Relaxed structures: P21/m ZrTe3(001) on P63/mmc BaAgP(10-10)

5 cells of ZrTe3(001) on 3 of BaAgP(10-10), with [120] along [1-21-3]; the film is strained by +1.2% and +0.3% in the plane and −0.1% along its normal. The learned potential PET-MAD placed the film on the substrate, for up to three pairs of terminations. DFT then relaxed up to 6 Å on each side of the interface, with the rest of the substrate held and the rest of the film rigid, and the same atoms of each slab alone.

The interface (36 Ag, 36 Ba, 36 P, 60 Te and 20 Zr atoms), relaxed in r2SCAN+rVV10:
188
Lattice="4.4837 8.8647 0 -8.9675 8.8647 0 0 0 56" pbc="T T F"
Ag -6.724 6.647 6.707
Ag -2.241 6.646 6.707
Ag 2.243 6.646 6.707
P -4.482 6.646 7.672
P 0.002 6.646 7.672
P -4.482 15.51 7.672
Ba -2.243 4.402 8.989
Ba -6.721 8.897 8.987
Ba -2.237 8.897 8.987
Ba 2.246 8.897 8.987
Ba -6.726 13.267 8.989
Ba -2.243 13.267 8.989
P 0 2.22 10.213
Ag -4.485 6.648 10.246
Ag -0.002 6.648 10.246
P -4.483 11.084 10.213
P 0 11.084 10.213
Ag -4.485 15.512 10.246
P -6.727 6.653 11.516
P -2.243 6.653 11.516
P 2.24 6.653 11.516
Ag -2.237 2.215 11.564
Ag -6.721 11.08 11.564
Ag -2.237 11.08 11.564
Ba 0 0 12.842
Ba -4.484 4.432 12.842
Ba 0 4.432 12.842
Ba -4.484 8.865 12.842
Ba 0 8.865 12.842
Ba -4.484 13.297 12.842
P -2.242 2.216 14.136
Ag -6.726 6.649 14.136
Ag -2.242 6.649 14.136
Ag 2.242 6.648 14.136
P -6.726 11.081 14.136
P -2.242 11.081 14.136
Ag 0 2.216 15.431
P -4.484 6.648 15.431
P 0 6.649 15.431
Ag -4.484 11.081 15.431
Ag 0 11.081 15.431
P -4.484 15.513 15.431
Ba -2.242 4.432 16.725
Ba 2.242 4.432 16.725
Ba -6.726 8.865 16.725
Ba -2.242 8.865 16.725
Ba 2.242 8.865 16.725
Ba -2.242 13.297 16.725
P 0 2.216 18.02
Ag -4.484 6.648 18.02
Ag 0 6.649 18.02
P -4.484 11.081 18.02
P 0 11.081 18.02
Ag -4.484 15.513 18.02
Ag -2.242 2.216 19.314
P -6.726 6.648 19.314
P -2.242 6.649 19.314
P 2.242 6.648 19.314
Ag -6.726 11.081 19.314
Ag -2.242 11.081 19.314
Ba 0 0 20.608
Ba -4.484 4.432 20.608
Ba 0 4.432 20.608
Ba -4.484 8.865 20.608
Ba 0 8.865 20.608
Ba -4.484 13.297 20.608
P -2.242 2.216 21.902
Ag -6.726 6.649 21.902
Ag -2.242 6.649 21.902
Ag 2.242 6.648 21.902
P -6.726 11.081 21.902
P -2.242 11.081 21.902
Ag 0 2.216 23.197
P -4.484 6.648 23.197
P 0 6.649 23.197
Ag -4.484 11.081 23.197
Ag 0 11.081 23.197
P -4.484 15.513 23.197
Ba -2.242 4.432 24.491
Ba 2.242 4.432 24.491
Ba -6.726 8.865 24.491
Ba -2.242 8.865 24.491
Ba 2.242 8.865 24.491
Ba -2.242 13.297 24.491
P 0.004 2.219 25.746
P 0.004 11.08 25.748
Ag -4.483 6.646 25.8
Ag 0.002 6.649 25.781
P -4.478 11.083 25.77
Ag -4.476 15.52 25.793
Ag -2.237 2.216 26.977
Ag -6.716 11.078 26.96
Ag -2.241 11.088 26.966
P -2.241 6.644 27.075
P -6.719 6.652 27.088
P 2.251 6.655 27.07
Ba 0.015 4.56 28.448
Ba 0.002 8.75 28.443
Ba -4.463 4.544 28.523
Ba -4.487 8.714 28.527
Ba -4.463 13.454 28.502
Ba -4.484 17.625 28.504
P -2.225 2.209 29.393
P -6.726 11.111 29.392
P -2.201 11.067 29.401
Ag -4.454 11.101 30.608
Ag 0.054 2.286 30.734
Ag 0.033 11.002 30.752
Te 0.735 5.37 32.322
Te -4.244 6.307 32.294
Te -0.599 8.107 32.336
Te -4.592 16.026 32.295
Te -5.463 8.902 32.447
Te -3.383 13.435 32.41
Te -2.856 3.625 32.657
Te 2.983 9.844 32.712
Te -1.976 10.727 32.784
Te -6.878 11.617 32.772
Zr -6.662 6.73 34.115
Zr -5.793 13.912 34.146
Zr -0.395 3.235 34.245
Zr -3.041 8.424 34.154
Zr 0.516 10.263 34.249
Te -1.723 5.856 35.298
Te 1.856 7.619 35.3
Te -7.985 9.364 35.323
Te -4.416 11.169 35.312
Te -0.845 12.969 35.321
Te -4.877 7.61 36.316
Te -3.965 14.729 36.315
Te -2.178 2.313 36.418
Te 1.432 4.114 36.378
Te -1.304 9.37 36.382
Zr -3.521 4.965 37.495
Zr 0.066 6.738 37.495
Zr 3.653 8.511 37.495
Zr -6.211 10.284 37.495
Zr -2.625 12.057 37.495
Te 0.333 1.793 39.159
Te -1.116 4.628 39.232
Te 2.471 6.401 39.232
Te -2.358 7.112 39.159
Te -7.393 8.174 39.232
Te 1.229 8.885 39.159
Te -3.806 9.947 39.232
Te -0.219 11.72 39.232
Te -5.048 12.431 39.159
Te -1.461 14.204 39.159
Te -2.157 2.291 42.549
Te 1.43 4.064 42.549
Te -4.847 7.609 42.549
Te -1.26 9.382 42.549
Te -3.95 14.701 42.549
Te -3.624 5.119 42.636
Te -0.037 6.892 42.636
Te 3.55 8.665 42.636
Te -6.314 10.438 42.636
Te -2.727 12.211 42.636
Zr 0.234 1.955 44.296
Zr -2.457 7.274 44.296
Zr 1.13 9.047 44.296
Zr -5.147 12.593 44.296
Zr -1.56 14.366 44.296
Te -1.099 4.611 45.417
Te 2.488 6.384 45.417
Te -7.377 8.157 45.417
Te -3.79 9.93 45.417
Te -0.203 11.703 45.417
Te -4.247 6.393 46.48
Te -0.66 8.165 46.48
Te 2.927 9.938 46.48
Te -6.937 11.711 46.48
Te -3.35 13.484 46.48
Zr -2.897 3.729 47.605
Zr 0.69 5.502 47.605
Zr -5.587 9.048 47.605
Zr -2 10.821 47.605
Zr -4.691 16.14 47.605
Te -0.493 3.388 49.32
Te -1.728 5.868 49.279
Te -6.77 6.934 49.32
Te 1.859 7.641 49.279
Te -3.183 8.707 49.32
Te -8.005 9.414 49.279
Te 0.404 10.48 49.32
Te -4.418 11.187 49.279
Te -0.831 12.959 49.279
Te -5.873 14.026 49.32

The strained slab of P21/m ZrTe3(001) alone (60 Te and 20 Zr atoms), relaxed in r2SCAN+rVV10:
80
Lattice="4.4837 8.8647 0 -8.9675 8.8647 0 0 0 30.24" pbc="T T F"
Te -2.767 3.547 6.701
Te 0.82 5.32 6.7
Te -4.238 6.383 6.707
Te -0.65 8.156 6.708
Te -5.457 8.865 6.7
Te 2.937 9.928 6.707
Te -1.87 10.639 6.7
Te -6.927 11.702 6.708
Te -3.34 13.474 6.708
Te -4.56 15.957 6.7
Zr -0.365 3.195 8.405
Zr -6.642 6.741 8.405
Zr -3.055 8.513 8.405
Zr 0.532 10.286 8.405
Zr -5.745 13.832 8.405
Te -1.709 5.851 9.51
Te 1.878 7.624 9.51
Te -7.986 9.397 9.51
Te -4.399 11.17 9.51
Te -0.812 12.943 9.51
Te -2.159 2.311 10.604
Te 1.428 4.084 10.604
Te -4.849 7.63 10.604
Te -1.262 9.402 10.604
Te -3.952 14.721 10.604
Zr -3.503 4.966 11.709
Zr 0.084 6.739 11.709
Zr 3.671 8.512 11.709
Zr -6.193 10.285 11.709
Zr -2.606 12.058 11.709
Te 0.351 1.795 13.374
Te -1.097 4.629 13.447
Te 2.489 6.402 13.447
Te -2.339 7.113 13.374
Te -7.375 8.175 13.447
Te 1.248 8.886 13.374
Te -3.788 9.948 13.447
Te -0.201 11.721 13.447
Te -5.029 12.432 13.374
Te -1.442 14.205 13.374
Te -2.138 2.292 16.764
Te 1.449 4.065 16.764
Te -4.828 7.611 16.764
Te -1.242 9.384 16.764
Te -3.932 14.703 16.764
Te -3.605 5.12 16.851
Te -0.018 6.893 16.851
Te 3.569 8.666 16.851
Te -6.295 10.439 16.851
Te -2.708 12.212 16.851
Zr 0.252 1.957 18.511
Zr -2.438 7.275 18.511
Zr 1.149 9.048 18.511
Zr -5.128 12.594 18.511
Zr -1.541 14.367 18.511
Te -1.081 4.612 19.632
Te 2.506 6.385 19.632
Te -7.358 8.158 19.632
Te -3.771 9.931 19.632
Te -0.184 11.704 19.632
Te -4.228 6.394 20.694
Te -0.641 8.167 20.694
Te 2.945 9.94 20.694
Te -6.919 11.713 20.694
Te -3.332 13.486 20.694
Zr -2.878 3.73 21.82
Zr 0.709 5.503 21.82
Zr -5.569 9.049 21.82
Zr -1.982 10.822 21.82
Zr -4.672 16.141 21.82
Te -0.474 3.389 23.535
Te -1.709 5.869 23.494
Te -6.751 6.935 23.535
Te 1.878 7.642 23.494
Te -3.164 8.708 23.535
Te -7.987 9.415 23.494
Te 0.423 10.481 23.535
Te -4.4 11.188 23.494
Te -0.813 12.961 23.494
Te -5.854 14.027 23.535
